Relaxed point defects in Al2HfO5 (Cmcm)

Each is one defect in a periodic cell, named by the atoms that it adds and removes. Nearby atoms may have rearranged, and its site needn't be the most stable one. Unless it was free, the lattice is the bulk crystal's, which may come from another functional.

One interstitial F atom (Al20FHf10O50, charge -1), loosely relaxed in r2SCAN:
81
Lattice="0 -9.5151 0 0 0 10.2164 -9.086 -4.7576 0" pbc="T T T"
Al -3.687 -8.221 0.371
Al -1.764 -3.465 0.37
Al -7.269 -8.248 0.525
Al -0.035 -8.196 0.522
Al -5.415 -3.44 0.519
O -7.266 -12.514 0.607
O -9.069 -7.686 0.637
O -5.469 -7.685 0.635
O -1.907 -7.672 0.573
O -3.544 -2.914 0.573
O -7.266 -9.948 1.148
O -3.619 -9.885 1.062
O -5.182 -5.138 1.117
O -1.834 -5.128 1.062
O -0.273 -0.379 1.12
O -5.418 -12.135 2.381
O -0.032 -7.376 2.374
Hf -7.271 -11.373 2.524
Hf -3.587 -11.28 2.467
Hf -1.858 -6.523 2.467
F -7.269 -5.172 2.495
O -7.271 -7.599 2.583
Hf -8.975 -6.435 2.58
Hf -5.567 -6.439 2.578
O -3.687 -7.301 2.663
O -1.765 -2.547 2.667
O -1.775 -5.1 3.849
O -7.268 -9.97 3.948
O -3.675 -9.857 3.85
O -5.263 -5.142 4.043
O -0.188 -0.384 4.045
O -1.782 -7.66 4.403
O -3.668 -2.903 4.404
O -7.27 -12.502 4.463
Al -7.268 -8.239 4.545
Al -3.644 -8.15 4.497
O -9.067 -7.689 4.492
O -5.468 -7.689 4.49
Al -1.806 -3.391 4.496
Al -0.03 -8.245 4.694
Al -5.422 -3.486 4.688
Al -3.65 -10.768 5.453
Al -1.8 -6.01 5.451
Al -7.268 -10.825 5.589
Al -5.435 -6.084 5.64
Al -0.016 -1.327 5.641
O -5.439 -11.33 5.75
O -3.566 -6.558 5.726
O -7.268 -6.521 5.714
O -1.885 -1.801 5.726
O -0.013 -6.573 5.752
O -7.267 -9.13 6.231
O -3.61 -9.117 6.162
O -1.841 -4.359 6.161
O -0.005 -9.13 6.318
O -5.447 -4.372 6.314
O -5.448 -6.914 7.505
O -0.002 -2.159 7.499
Hf -7.266 -7.733 7.626
Hf -3.622 -7.733 7.576
Hf -1.831 -2.976 7.575
Hf -9.08 -12.474 7.698
O -7.268 -11.611 7.654
Hf -5.459 -2.961 7.695
O -1.811 -6.913 7.787
O -3.643 -2.155 7.785
O -3.675 -9.147 8.97
O -1.777 -4.389 8.97
O -9.044 -13.878 9.071
O -7.269 -9.119 9.066
O -5.492 -4.363 9.067
O -3.695 -6.58 9.477
O -1.756 -1.823 9.475
O -9.078 -11.326 9.596
O -5.458 -11.325 9.594
Al -3.607 -10.84 9.638
O -7.271 -6.54 9.555
Al -1.844 -6.084 9.638
Al -7.267 -10.828 9.73
Al -5.442 -6.029 9.76
Al -0.012 -1.271 9.765

One interstitial F atom (Al20FHf10O50, charge +1), loosely relaxed in r2SCAN:
81
Lattice="0 -9.5151 0 0 0 10.2164 -9.086 -4.7576 0" pbc="T T T"
Al -3.634 -8.206 0.45
Al -1.837 -3.457 0.422
Al -5.38 -3.43 0.506
O -7.182 -12.417 0.62
Al -0.005 -8.236 0.612
Al -7.171 -8.117 0.555
O -1.865 -7.676 0.633
O -0.022 -2.942 0.612
O -5.354 -7.604 0.675
O -3.602 -2.892 0.701
O -8.434 -10.317 0.78
O -2.01 -5.118 1.121
O -0.014 -0.418 1.13
O -3.563 -9.848 1.199
O -5.409 -5.083 1.219
F -6.396 -9.696 1.469
O -7.237 -7.378 2.381
Hf -7.288 -11.276 2.505
O -0.008 -7.481 2.505
Hf -9.08 -6.591 2.506
Hf -1.817 -6.518 2.507
O -5.462 -12.106 2.625
Hf -3.638 -11.259 2.607
Hf -5.431 -6.51 2.607
O -3.617 -7.337 2.717
O -1.829 -2.598 2.695
O -7.348 -9.853 3.915
O -9.024 -5.15 3.873
O -1.744 -5.098 3.885
O -3.651 -9.879 4.004
O -5.468 -5.135 4.015
O -7.306 -12.413 4.382
O -9.016 -7.693 4.415
O -1.757 -7.672 4.446
Al -9.078 -12.984 4.501
O -5.472 -7.682 4.524
O -3.651 -2.918 4.534
Al -3.599 -8.178 4.613
Al -5.473 -3.428 4.611
Al -1.795 -3.401 4.559
Al -7.26 -8.213 4.709
Al -7.305 -10.775 5.494
Al -9.048 -6.054 5.469
Al -1.758 -5.997 5.472
Al -3.626 -10.817 5.651
Al -5.453 -6.065 5.673
O -1.727 -1.798 5.717
O -9.066 -11.317 5.79
O -5.552 -11.306 5.768
O -7.309 -6.581 5.803
O -3.534 -6.535 5.767
O -9.059 -13.902 6.175
O -1.739 -4.353 6.209
O -7.301 -9.155 6.312
O -3.555 -9.102 6.273
O -5.53 -4.351 6.282
O -5.43 -6.917 7.5
O -3.616 -2.153 7.452
Hf -9.062 -12.587 7.579
Hf -1.784 -2.956 7.613
Hf -7.233 -7.74 7.717
Hf -3.585 -7.698 7.659
Hf -5.432 -2.959 7.66
O -7.308 -11.685 7.945
O -9.047 -6.9 7.861
O -1.706 -6.941 7.974
O -1.837 -4.358 9.022
O -9.058 -13.799 9.119
O -3.649 -9.114 9.06
O -5.384 -4.34 9.089
O -7.1 -9.113 9.208
O -3.691 -6.528 9.514
O -1.851 -1.79 9.542
O -5.333 -11.301 9.567
Al -7.118 -10.861 9.629
O -7.198 -6.538 9.606
Al -9.079 -6.059 9.681
Al -1.944 -6.032 9.708
Al -3.583 -10.757 9.819
Al -5.424 -5.989 9.825
O -0.013 -6.389 9.953

One interstitial F atom (Al20FHf10O50, charge +3), loosely relaxed in r2SCAN:
81
Lattice="0 -9.5151 0 0 0 10.2164 -9.086 -4.7576 0" pbc="T T T"
Al -1.791 -3.297 0.279
Al -7.196 -8.025 0.496
Al -9.063 -13.043 0.627
O -7.338 -12.278 0.614
Al -3.623 -8.144 0.563
O -5.406 -7.627 0.649
O -1.731 -7.572 0.6
Al -5.349 -3.379 0.571
O -0.006 -2.919 0.559
O -3.51 -2.908 0.685
O -0.303 -5.408 1.115
O -1.702 -5.02 1.117
O -0.012 -0.446 1.122
F -6.964 -9.81 1.219
O -3.509 -9.838 1.236
O -5.443 -5.064 1.249
O -5.411 -12.074 2.347
O -7.224 -7.39 2.382
O -3.601 -7.326 2.415
Hf -9.061 -6.603 2.518
O -9.034 -12.339 2.616
Hf -7.227 -11.401 2.611
Hf -3.59 -11.263 2.623
Hf -1.761 -6.67 2.586
Hf -5.425 -6.505 2.614
O -1.8 -2.617 2.734
O -1.759 -5.158 3.846
O -7.242 -9.898 3.898
O -8.99 -5.195 3.883
O -3.68 -9.905 4.04
O -5.399 -5.16 4.064
O -7.192 -12.484 4.395
O -8.992 -7.748 4.415
O -1.801 -7.741 4.397
Al -9.039 -13.037 4.506
O -5.405 -7.71 4.494
Al -1.776 -3.434 4.528
O -3.683 -2.94 4.522
Al -3.614 -8.255 4.731
Al -7.22 -8.233 4.674
Al -5.422 -3.517 4.785
Al -7.266 -10.781 5.511
Al -9.023 -6.11 5.476
Al -1.761 -6.022 5.475
O -9.044 -11.385 5.702
Al -3.634 -10.858 5.674
Al -5.417 -6.099 5.701
O -1.733 -1.831 5.685
O -5.547 -11.344 5.836
O -7.262 -6.61 5.765
O -3.509 -6.59 5.784
O -9.036 -13.946 6.163
O -1.722 -4.38 6.176
O -7.289 -9.165 6.287
O -3.549 -9.156 6.342
O -5.496 -4.398 6.388
Hf -9.043 -12.621 7.541
O -5.407 -6.936 7.509
Hf -1.789 -2.946 7.543
O -3.618 -2.166 7.473
Hf -7.226 -7.733 7.676
Hf -3.596 -7.735 7.699
Hf -5.435 -2.947 7.734
O -9.045 -6.876 7.787
O -1.686 -6.93 7.92
O -7.349 -11.656 8.008
O -1.908 -4.328 8.998
O -9.049 -13.752 9.124
O -3.622 -9.064 9.14
O -7.153 -9.069 9.177
O -5.399 -4.3 9.161
Al -1.943 -6.044 9.526
O -1.82 -1.73 9.476
O -5.319 -11.274 9.63
Al -7.09 -10.786 9.649
O -7.205 -6.487 9.562
O -3.672 -6.491 9.574
Al -9.053 -6.014 9.633
Al -3.558 -10.712 9.836
Al -5.435 -5.962 9.842
O -0.038 -5.964 10

One interstitial F atom (Al20FHf10O50, atomic moments summing to 0.9 μB), loosely relaxed in r2SCAN:
81
Lattice="0 -9.5151 0 0 0 10.2164 -9.086 -4.7576 0" pbc="T T T"
Al -5.43 -3.474 0.445
Al -1.878 -3.439 0.417
Al -9.068 -12.908 0.54
Al -3.613 -8.212 0.462
Al -7.287 -8.087 0.513
O -5.42 -7.711 0.646
O -1.833 -7.647 0.598
O -0.076 -2.911 0.593
O -7.176 -12.391 0.652
O -3.676 -2.911 0.677
O -7.611 -9.851 1.137
O -3.375 -9.866 1.144
O -1.859 -5.104 1.107
O -0.009 -0.356 1.125
O -5.43 -5.137 1.17
F -5.669 -10.073 2.021
O -9.063 -12.089 2.395
O -7.304 -7.342 2.352
Hf -1.808 -6.517 2.497
Hf -0.055 -1.75 2.511
Hf -7.182 -11.341 2.64
Hf -3.743 -11.218 2.566
O -3.629 -7.363 2.632
Hf -5.463 -6.561 2.568
O -1.886 -2.545 2.651
O -5.434 -12.349 2.788
O -9.066 -5.099 3.921
O -1.796 -5.1 3.892
O -7.396 -9.904 4.006
O -3.62 -9.884 3.999
O -5.489 -5.203 4
O -9.052 -7.672 4.404
O -1.776 -7.669 4.431
O -7.34 -12.451 4.472
O -5.51 -7.73 4.485
Al -1.818 -3.392 4.545
O -3.627 -2.918 4.549
Al -3.625 -8.187 4.597
Al -5.438 -3.478 4.583
Al -7.306 -8.24 4.705
Al -0.025 -8.21 4.666
Al -9.074 -6.022 5.516
Al -1.81 -6.004 5.499
Al -7.312 -10.807 5.615
Al -3.633 -10.826 5.639
Al -5.473 -6.08 5.641
O -5.52 -11.304 5.746
O -3.602 -6.557 5.719
O -1.742 -1.78 5.737
O -7.321 -6.573 5.788
O -0.032 -6.561 5.808
O -1.768 -4.35 6.205
O -7.326 -9.137 6.326
O -3.605 -9.106 6.258
O -0.007 -9.126 6.276
O -5.488 -4.366 6.254
O -3.631 -2.139 7.475
O -5.454 -6.873 7.55
Hf -5.442 -2.956 7.629
Hf -1.811 -2.956 7.61
Hf -7.267 -7.703 7.7
Hf -3.636 -7.713 7.652
Hf -0.015 -7.719 7.687
O -7.274 -11.627 7.756
O -9.082 -6.883 7.832
O -1.82 -6.891 7.809
O -3.681 -9.114 9.044
O -5.43 -4.367 9.049
O -1.881 -4.361 9.014
O -9.072 -13.846 9.087
O -7.197 -9.091 9.121
O -5.397 -11.286 9.531
O -1.886 -1.805 9.517
O -9.057 -11.277 9.612
Al -7.238 -10.833 9.623
O -3.675 -6.551 9.559
O -7.241 -6.534 9.604
Al -1.838 -6.057 9.674
Al -0.04 -1.283 9.679
Al -3.616 -10.757 9.788
Al -5.435 -6.039 9.773

One interstitial F atom (Al20FHf10O50, charge +2, atomic moments summing to 0.9 μB), loosely relaxed in r2SCAN:
81
Lattice="0 -9.5151 0 0 0 10.2164 -9.086 -4.7576 0" pbc="T T T"
Al -9.054 -12.941 0.408
Al -1.8 -3.253 0.372
Al -7.208 -8.054 0.504
Al -3.59 -8.14 0.539
Al -5.398 -3.385 0.548
O -7.291 -12.307 0.629
O -9.084 -7.632 0.553
O -5.38 -7.646 0.62
O -1.734 -7.53 0.646
O -3.572 -2.886 0.646
O -9.082 -5.094 1.096
O -3.545 -9.839 1.203
O -5.403 -5.084 1.205
F -7.085 -9.793 1.258
O -1.801 -4.898 1.34
O -0.529 -5.135 1.745
O -7.234 -7.349 2.339
O -5.412 -12.106 2.419
O -3.61 -7.38 2.504
Hf -9.045 -6.504 2.497
Hf -7.237 -11.387 2.634
Hf -3.589 -11.267 2.59
Hf -5.42 -6.514 2.578
O -1.773 -2.582 2.602
O -9.015 -12.289 2.739
Hf -1.747 -6.689 2.681
O -8.994 -5.167 3.929
O -7.228 -9.913 3.951
O -3.63 -9.91 4.005
O -5.43 -5.157 4.012
O -1.823 -5.182 3.966
O -9.009 -7.733 4.411
O -7.164 -12.478 4.458
O -1.809 -7.753 4.48
O -5.46 -7.717 4.467
O -3.605 -2.957 4.482
Al -9.019 -13 4.575
Al -1.759 -3.46 4.584
Al -7.247 -8.254 4.701
Al -3.646 -8.241 4.672
Al -5.379 -3.501 4.719
Al -9.027 -6.07 5.527
Al -3.594 -10.85 5.647
Al -7.211 -10.824 5.592
Al -5.439 -6.091 5.65
Al -1.796 -6.067 5.611
O -9.034 -11.358 5.714
O -3.602 -6.595 5.744
O -1.726 -1.837 5.728
O -5.431 -11.345 5.772
O -7.266 -6.608 5.788
O -9.023 -13.909 6.22
O -7.254 -9.167 6.315
O -3.611 -9.155 6.301
O -5.418 -4.405 6.328
O -1.734 -4.386 6.261
O -3.578 -2.143 7.533
Hf -9.036 -12.505 7.582
O -5.426 -6.904 7.589
Hf -1.77 -2.964 7.625
O -7.217 -11.643 7.725
Hf -7.238 -7.733 7.704
Hf -3.628 -7.746 7.662
O -1.783 -6.88 7.662
Hf -5.375 -2.979 7.686
O -9.046 -6.891 7.79
O -9.05 -13.844 9.017
O -3.587 -9.07 9.113
O -1.805 -4.356 9.124
O -5.407 -4.316 9.126
O -7.23 -9.105 9.183
Al -1.786 -6.122 9.432
O -9.059 -11.258 9.486
Al -7.224 -10.861 9.522
O -1.829 -1.732 9.512
O -5.39 -11.271 9.577
O -7.193 -6.508 9.572
O -3.589 -6.503 9.551
Al -9.045 -6.025 9.646
Al -3.607 -10.728 9.794
Al -5.393 -5.991 9.788

One interstitial Fe atom (Al20FeHf10O50, charge +2, atomic moments summing to 3.9 μB), loosely relaxed in r2SCAN:
81
Lattice="0 -9.5151 0 0 0 10.2164 -9.086 -4.7576 0" pbc="T T T"
Al -7.295 -8.225 0.38
Al -0.047 -8.225 0.402
Al -3.628 -8.162 0.521
Al -5.464 -3.422 0.48
Al -1.785 -3.43 0.515
O -7.34 -12.441 0.614
O -9.037 -7.701 0.648
O -3.621 -2.922 0.619
O -1.812 -7.701 0.661
O -5.516 -7.809 0.772
O -9.059 -5.122 1.141
O -5.503 -5.135 1.07
O -7.151 -9.883 1.192
O -1.804 -5.122 1.192
O -3.829 -9.87 1.254
O -5.463 -12.257 2.426
O -3.675 -7.317 2.418
Hf -7.299 -11.438 2.508
Fe -5.467 -9.153 2.536
O -1.795 -2.637 2.481
Hf -3.629 -1.921 2.538
Hf -1.844 -6.521 2.592
Hf -5.465 -6.386 2.556
Hf -0.004 -1.754 2.557
O -0.044 -7.384 2.697
O -7.259 -7.315 2.707
O -7.089 -9.875 3.822
O -3.789 -9.89 3.886
O -5.429 -5.124 4.037
O -1.875 -5.141 4.002
O -0.031 -0.38 3.96
O -5.414 -7.841 4.284
O -7.229 -12.436 4.439
O -3.659 -2.928 4.446
O -1.883 -7.709 4.496
O -0.033 -2.947 4.49
Al -7.291 -8.152 4.57
Al -0.026 -8.191 4.588
Al -3.644 -8.216 4.7
Al -1.823 -3.469 4.683
Al -5.456 -3.45 4.696
Al -7.254 -10.791 5.517
Al -3.658 -10.811 5.581
Al -1.851 -6.07 5.65
Al -0.021 -1.296 5.61
O -9.061 -11.308 5.691
O -7.211 -6.58 5.704
Al -5.454 -5.979 5.7
O -1.866 -1.801 5.735
O -5.457 -11.306 5.769
O -3.72 -6.594 5.758
O -9.057 -13.869 6.235
O -7.277 -9.122 6.173
O -3.656 -9.151 6.277
O -1.872 -4.37 6.304
O -5.462 -4.314 6.321
O -1.843 -6.899 7.536
Hf -7.28 -7.748 7.606
Hf -0.007 -7.715 7.624
O -9.083 -6.89 7.571
O -7.293 -11.605 7.748
Hf -3.641 -7.749 7.69
O -5.461 -6.864 7.689
Hf -1.831 -2.958 7.692
Hf -5.459 -2.884 7.694
O -3.629 -2.077 7.747
O -7.315 -9.148 9.023
O -0.016 -9.134 9.016
O -5.459 -4.312 9.044
O -3.605 -9.114 9.131
O -1.821 -4.355 9.093
O -7.254 -6.586 9.538
O -5.47 -11.3 9.608
O -3.667 -6.571 9.602
O -0.054 -6.556 9.563
Al -5.473 -5.992 9.624
O -1.787 -1.789 9.615
Al -7.297 -10.839 9.665
Al -3.644 -10.82 9.715
Al -9.069 -6.04 9.736
Al -1.831 -6.02 9.792

One interstitial Fe atom (Al20FeHf10O50, charge +4, atomic moments summing to 2 μB), loosely relaxed in r2SCAN:
81
Lattice="0 -9.5151 0 0 0 10.2164 -9.086 -4.7576 0" pbc="T T T"
Al -3.639 -8.234 0.482
Al -1.794 -3.462 0.517
O -7.264 -12.58 0.598
Al -7.256 -8.273 0.602
Al -0.134 -8.065 0.611
O -9.055 -7.665 0.602
O -5.447 -7.662 0.609
O -1.87 -7.742 0.633
Al -5.308 -3.304 0.607
O -3.576 -2.984 0.616
O -7.263 -9.994 1.102
O -3.66 -9.911 1.125
O -1.792 -5.153 1.142
O -8.808 -5.104 1.083
O -5.716 -5.102 1.084
O -9.082 -12.114 2.387
O -5.441 -12.111 2.385
Hf -3.603 -11.264 2.539
O -7.26 -7.46 2.476
O -3.644 -7.352 2.543
O -1.789 -2.592 2.457
Hf -7.265 -11.275 2.589
Hf -9.06 -6.576 2.569
Hf -5.463 -6.572 2.573
Hf -1.824 -6.506 2.561
O -3.624 -9.876 3.932
O -5.442 -5.116 3.917
O 0.001 -0.359 3.913
O -7.26 -9.892 3.955
O -1.803 -5.119 3.953
O -9.074 -7.679 4.428
O -5.467 -7.677 4.433
O -3.642 -2.92 4.446
O -7.257 -12.452 4.452
O -1.781 -7.677 4.461
Al -7.266 -8.21 4.616
Al -3.618 -8.2 4.605
Al -1.821 -3.457 4.647
Al -9.079 -12.983 4.665
Al -5.437 -3.468 4.668
Al -3.616 -10.797 5.549
Al -5.444 -6.035 5.544
Al 0 -1.274 5.54
Al -7.26 -10.802 5.582
Al -1.816 -6.05 5.574
O -3.645 -6.576 5.74
O -9.06 -11.337 5.781
O -5.451 -11.335 5.778
O -7.269 -6.561 5.757
O -1.797 -1.821 5.754
O -7.265 -9.123 6.247
O -3.628 -9.134 6.236
O -9.085 -13.898 6.292
O -5.437 -4.384 6.294
O -1.814 -4.382 6.263
Hf -9.062 -12.441 7.637
Hf -3.607 -7.753 7.633
Hf -7.262 -7.742 7.614
Hf -5.459 -2.925 7.637
O -7.261 -11.559 7.739
O -1.792 -6.907 7.71
Hf -1.833 -2.996 7.659
O -9.083 -6.905 7.816
O -5.439 -6.903 7.808
O -3.646 -2.152 7.751
O -3.651 -9.112 9.048
O -8.809 -13.913 9.124
O -7.255 -9.023 9.102
O -5.708 -4.397 9.127
O -1.777 -4.349 9.071
O -9.073 -11.355 9.604
O -5.464 -11.352 9.602
Al -7.265 -10.747 9.603
O -3.574 -6.525 9.576
O -7.255 -6.436 9.604
Al -5.307 -6.196 9.591
O -1.856 -1.762 9.588
Al -0.124 -1.441 9.594
Al -3.64 -10.802 9.682
Al -1.8 -6.033 9.699
Fe -7.261 -4.751 10.212

One interstitial Fe atom (Al20FeHf10O50, atomic moments summing to 2.1 μB), loosely relaxed in r2SCAN:
81
Lattice="0 -9.5151 0 0 0 10.2164 -9.086 -4.7576 0" pbc="T T T"
Al -7.291 -8.256 0.405
Al -0.011 -8.212 0.427
Al -3.621 -8.216 0.518
Al -5.457 -3.522 0.488
Al -1.796 -3.444 0.468
O -7.315 -12.474 0.568
O -5.492 -7.746 0.596
O -1.786 -7.691 0.649
O -3.597 -2.959 0.571
O -9.068 -7.692 0.674
O -7.294 -9.921 1.099
O -3.625 -9.921 1.134
O -5.488 -5.239 1.085
O -9.082 -5.117 1.152
O -1.788 -5.119 1.155
O -5.457 -2.983 2.305
Hf -7.134 -11.371 2.475
Hf -3.777 -11.379 2.487
O -3.616 -7.364 2.46
Hf -5.454 -6.556 2.535
Hf -1.784 -6.518 2.563
O -1.845 -2.602 2.628
Hf -0.041 -1.755 2.574
O -9.061 -12.101 2.685
O -7.293 -7.342 2.71
Fe -5.446 -9.564 3.37
O -7.302 -9.839 3.911
O -3.595 -9.835 3.94
O -5.423 -5.187 3.973
O -1.859 -5.12 3.958
O -0.005 -0.357 3.957
O -7.184 -12.424 4.457
O -5.409 -7.751 4.488
O -1.81 -7.665 4.49
O -3.717 -2.908 4.453
O -0.056 -2.91 4.508
Al -9.05 -12.915 4.55
Al -7.361 -8.125 4.612
Al -1.87 -3.41 4.569
Al -3.55 -8.163 4.713
Al -5.451 -3.507 4.651
Al -7.258 -10.793 5.577
Al -3.651 -10.797 5.594
Al -5.442 -6.051 5.618
Al -1.807 -6.028 5.614
Al -0.032 -1.276 5.614
O -9.051 -11.29 5.71
O -7.246 -6.546 5.716
O -1.878 -1.777 5.725
O -5.449 -11.265 5.827
O -3.645 -6.553 5.762
O -9.06 -13.847 6.222
O -7.284 -9.103 6.218
O -1.865 -4.335 6.238
O -3.614 -9.121 6.286
O -5.449 -4.363 6.281
O -0.009 -2.116 7.505
Hf -7.29 -7.716 7.623
Hf -0.003 -7.718 7.628
O -1.814 -6.871 7.557
Hf -1.815 -2.961 7.644
O -7.276 -11.642 7.687
Hf -3.619 -7.717 7.689
O -5.453 -6.894 7.678
Hf -5.45 -2.947 7.687
O -3.625 -2.122 7.724
O -7.316 -9.145 8.998
O -0.02 -9.135 9.025
O -5.456 -4.392 9.046
O -1.785 -4.367 9.046
O -3.596 -9.123 9.069
O -7.309 -6.585 9.525
O -0.032 -6.563 9.534
O -5.457 -11.33 9.575
O -3.614 -6.574 9.578
O -1.766 -1.807 9.562
Al -7.286 -10.84 9.675
Al -3.622 -10.829 9.698
Al -5.467 -6.099 9.677
Al -9.082 -6.032 9.765
Al -1.808 -6.034 9.759

One interstitial Fe atom (Al20FeHf10O50, charge -2), loosely relaxed in r2SCAN:
81
Lattice="0 -9.5151 0 0 0 10.2164 -9.086 -4.7576 0" pbc="T T T"
Al -3.721 -8.138 0.516
Al -0.11 -8.1 0.5
O -1.907 -7.626 0.522
Al -1.731 -3.382 0.516
Al -5.339 -3.342 0.501
O -3.542 -2.867 0.523
O -7.268 -12.548 0.573
O -8.988 -7.657 0.608
O -5.551 -7.658 0.605
Al -7.269 -8.301 0.657
O -3.603 -9.853 1.091
O -1.846 -5.097 1.09
O -7.268 -10.017 1.188
O -5.297 -5.033 1.172
O -0.155 -0.276 1.171
Fe -7.268 -4.988 1.417
O -5.363 -12.072 2.313
O -0.087 -7.315 2.313
O -3.7 -7.346 2.413
O -1.755 -2.593 2.425
Hf -3.543 -11.259 2.475
Hf -1.909 -6.504 2.472
Hf -7.268 -11.506 2.565
Hf -8.822 -6.476 2.594
Hf -5.713 -6.477 2.595
O -7.268 -7.83 2.768
O -3.635 -9.866 3.895
O -1.818 -5.109 3.89
O -7.268 -10.097 4.002
O -5.293 -5.177 4.071
O -0.159 -0.419 4.07
O -1.809 -7.686 4.374
O -3.644 -2.929 4.377
O -7.269 -12.559 4.541
O -5.427 -7.742 4.529
O -0.021 -2.984 4.527
Al -7.269 -8.343 4.561
Al -3.64 -8.188 4.58
Al -1.81 -3.427 4.57
Al -0.049 -8.296 4.724
Al -5.404 -3.538 4.724
Al -3.637 -10.784 5.484
Al -1.814 -6.024 5.479
Al -7.269 -10.891 5.638
Al -5.433 -6.134 5.647
Al -0.019 -1.376 5.645
O -7.268 -6.561 5.706
O -3.542 -6.589 5.735
O -1.907 -1.831 5.733
O -5.4 -11.368 5.758
O -0.054 -6.611 5.757
O -3.582 -9.138 6.226
O -1.868 -4.379 6.221
O -7.27 -9.185 6.255
O -0.059 -9.16 6.352
O -5.395 -4.403 6.352
O -5.432 -6.968 7.418
O -0.019 -2.21 7.419
O -7.269 -11.649 7.583
Hf -7.269 -7.728 7.632
Hf -3.624 -7.727 7.638
Hf -1.827 -2.971 7.635
Hf -0.019 -7.709 7.7
Hf -5.434 -2.952 7.699
O -1.823 -6.867 7.821
O -3.628 -2.109 7.814
O -3.691 -9.091 9.044
O -1.761 -4.334 9.043
O -7.27 -9.084 9.12
O -0.032 -9.08 9.09
O -5.415 -4.322 9.09
O -7.268 -6.385 9.288
O -3.745 -6.522 9.52
O -1.707 -1.762 9.519
O -9.063 -11.282 9.581
O -5.474 -11.282 9.58
Al -3.578 -10.783 9.659
Al -1.872 -6.027 9.658
Al -7.269 -10.789 9.755
Al -9.028 -5.99 9.807
Al -5.508 -5.99 9.808

One interstitial Fe atom (Al20FeHf10O50, charge -4), loosely relaxed in r2SCAN:
81
Lattice="0 -9.5151 0 0 0 10.2164 -9.086 -4.7576 0" pbc="T T T"
Al -7.567 -8.142 0.211
O -5.842 -7.674 0.421
O -7.126 -12.348 0.541
O -3.72 -2.904 0.499
Al -1.916 -3.403 0.616
Al -8.97 -12.833 0.653
O -1.798 -7.62 0.744
Al -5.432 -3.63 0.697
Al -3.046 -8.889 0.784
O -0.12 -2.838 0.756
O -7.341 -9.776 0.949
Fe -5.286 -9.568 1.11
O -5.377 -5.35 1.107
O -8.69 -5.04 1.207
O -1.925 -5.102 1.256
O -2.056 -10.053 1.756
O -8.949 -11.969 2.371
Hf -6.929 -11.12 2.421
Hf -3.821 -10.96 2.402
Hf -5.475 -6.96 2.394
O -5.395 -2.977 2.575
Hf -0.296 -1.604 2.596
Hf -1.743 -6.517 2.668
O -1.957 -2.822 2.669
O -7.447 -7.236 2.796
O -3.534 -7.271 2.96
O -5.45 -5.337 3.814
O -7.421 -9.842 3.885
O -3.661 -9.865 4.068
O -1.785 -5.141 4.064
O -0.055 -0.294 4.058
Al -5.457 -3.653 4.346
O -7.196 -12.411 4.429
Al -7.399 -8.111 4.483
O -5.515 -7.793 4.497
Al -1.971 -3.402 4.542
O -0.155 -2.852 4.529
O -1.694 -7.682 4.593
O -3.79 -2.947 4.618
Al -3.654 -8.166 4.65
Al -8.982 -12.924 4.754
Al -5.479 -6.095 5.417
Al -7.265 -10.725 5.463
Al -3.748 -10.799 5.595
Al -0.114 -1.307 5.642
O -7.275 -6.515 5.706
Al -1.82 -6.077 5.681
O -8.983 -11.305 5.816
O -3.705 -6.58 5.781
O -1.969 -1.755 5.788
O -5.552 -11.139 5.966
O -5.535 -4.392 6.15
O -7.368 -9.07 6.16
O -1.906 -4.377 6.299
O -9.023 -13.889 6.358
O -3.684 -9.119 6.351
O -0.088 -2.131 7.351
Hf -7.35 -7.657 7.525
O -1.84 -6.878 7.458
Hf -5.533 -2.992 7.601
Hf -0.081 -7.739 7.739
Hf -1.827 -3.005 7.68
Hf -3.632 -7.729 7.763
O -3.666 -2.248 7.785
O -7.362 -11.758 7.868
O -5.497 -6.97 7.857
O -7.639 -9.099 8.872
O -3.239 -9.157 9.129
O -5.522 -4.331 9.104
O -5.516 -10.934 9.203
O -0.175 -9.047 9.196
O -1.77 -4.346 9.162
O -7.55 -6.521 9.369
O -3.596 -6.419 9.423
Al -3.748 -10.892 9.522
Al -7.313 -10.789 9.543
O -1.794 -1.811 9.532
O -0.082 -6.53 9.626
Al -5.444 -6.108 9.635
Al -1.887 -6.003 9.891
Al -0.087 -1.162 9.895
